Relaxed structures: Cd2AlBiO6

In Cd2AlBiO6, every Cd atom was replaced by Cu, Zn or Hg. Each began in the structure of Cd2AlBiO6, and the atoms and the lattice relaxed within its symmetry.

Cu2AlBiO6 (R3), spin-polarized, unstable to distortion according to a learned potential, relaxed in r2SCAN:
{"group": "R3", "cell": {"a": 5.187, "c": 13.756}, "sites": [["Al", "3a", 0, 0, 0.6958], ["Bi", "3a", 0, 0, 0.9908], ["Cu", "3a", 0, 0, 0.2013], ["Cu", "3a", 0, 0, 0.4879], ["O", "9b", 0.029, 0.3335, 0.7597], ["O", "9b", 0.0595, 0.6852, 0.2638]]}

Cu2AlBiO6 (R3), spin-polarized, unstable to distortion according to a learned potential, relaxed in PBEsol:
{"group": "R3", "cell": {"a": 5.196, "c": 13.675}, "sites": [["Al", "3a", 0, 0, 0.3034], ["Bi", "3a", 0, 0, 0.0106], ["Cu", "3a", 0, 0, 0.5121], ["Cu", "3a", 0, 0, 0.7991], ["O", "9b", 0.0006, 0.3616, 0.5726], ["O", "9b", 0.0237, 0.7307, 0.4035]]}

Zn2AlBiO6 (R3), relaxed in r2SCAN:
{"group": "R3", "cell": {"a": 5.187, "c": 13.943}, "sites": [["Al", "3a", 0, 0, 0.3074], ["Bi", "3a", 0, 0, 0.0055], ["O", "9b", 0.0079, 0.7171, 0.4008], ["O", "9b", 0.0335, 0.3338, 0.9079], ["Zn", "3a", 0, 0, 0.5223], ["Zn", "3a", 0, 0, 0.7921]]}

Zn2AlBiO6 (R3), relaxed in PBEsol:
{"group": "R3", "cell": {"a": 5.195, "c": 13.915}, "sites": [["Al", "3a", 0, 0, 0.6927], ["Bi", "3a", 0, 0, 0.9941], ["O", "9b", 0.0004, 0.3663, 0.4261], ["O", "9b", 0.0524, 0.6759, 0.2654], ["Zn", "3a", 0, 0, 0.2082], ["Zn", "3a", 0, 0, 0.4771]]}

Zn2AlBiO6 (R3), relaxed in HSE06:
{"group": "R3", "cell": {"a": 5.174, "c": 14.015}, "sites": [["Al", "3a", 0, 0, 0.3083], ["Bi", "3a", 0, 0, 0.0042], ["O", "9b", 0.0006, 0.3672, 0.5756], ["O", "9b", 0.0033, 0.7126, 0.4002], ["Zn", "3a", 0, 0, 0.5224], ["Zn", "3a", 0, 0, 0.7911]]}

Hg2AlBiO6 (R3), relaxed in PBEsol:
{"group": "R3", "cell": {"a": 5.445, "c": 15.113}, "sites": [["Al", "3a", 0, 0, 0.3142], ["Bi", "3a", 0, 0, 0.9969], ["Hg", "3a", 0, 0, 0.5318], ["Hg", "3a", 0, 0, 0.777], ["O", "9b", 0.0613, 0.3451, 0.9146], ["O", "9b", 0.0697, 0.6971, 0.0633]]}

Hg2AlBiO6 (R3), relaxed in HSE06:
{"group": "R3", "cell": {"a": 5.405, "c": 15.358}, "sites": [["Al", "3a", 0, 0, 0.685], ["Bi", "3a", 0, 0, 0.0042], ["Hg", "3a", 0, 0, 0.2231], ["Hg", "3a", 0, 0, 0.4699], ["O", "9b", 0.0098, 0.3918, 0.4164], ["O", "9b", 0.0334, 0.6331, 0.2718]]}

Hg2AlBiO6 (R3), held on the lattice of Cd2AlBiO6, relaxed in r2SCAN:
{"group": "R3", "cell": {"a": 5.357, "c": 14.991}, "sites": [["Al", "3a", 0, 0, 0.3137], ["Bi", "3a", 0, 0, 0.9976], ["Hg", "3a", 0, 0, 0.5323], ["Hg", "3a", 0, 0, 0.7809], ["O", "9b", 0.0654, 0.3447, 0.9135], ["O", "9b", 0.0703, 0.6981, 0.0628]]}

Hg2AlBiO6 (R3), held on the lattice of Cd2AlBiO6, relaxed in PBEsol:
{"group": "R3", "cell": {"a": 5.362, "c": 14.93}, "sites": [["Al", "3a", 0, 0, 0.6864], ["Bi", "3a", 0, 0, 0.0023], ["Hg", "3a", 0, 0, 0.22], ["Hg", "3a", 0, 0, 0.467], ["O", "9b", 0.0117, 0.3981, 0.4207], ["O", "9b", 0.0303, 0.7376, 0.6029]]}

Hg2AlBiO6 (R3), held on the lattice of Cd2AlBiO6, relaxed in HSE06:
{"group": "R3", "cell": {"a": 5.338, "c": 15.044}, "sites": [["Al", "3a", 0, 0, 0.686], ["Bi", "3a", 0, 0, 0.0029], ["Hg", "3a", 0, 0, 0.219], ["Hg", "3a", 0, 0, 0.4688], ["O", "9b", 0.0093, 0.3953, 0.4188], ["O", "9b", 0.0322, 0.7342, 0.6045]]}
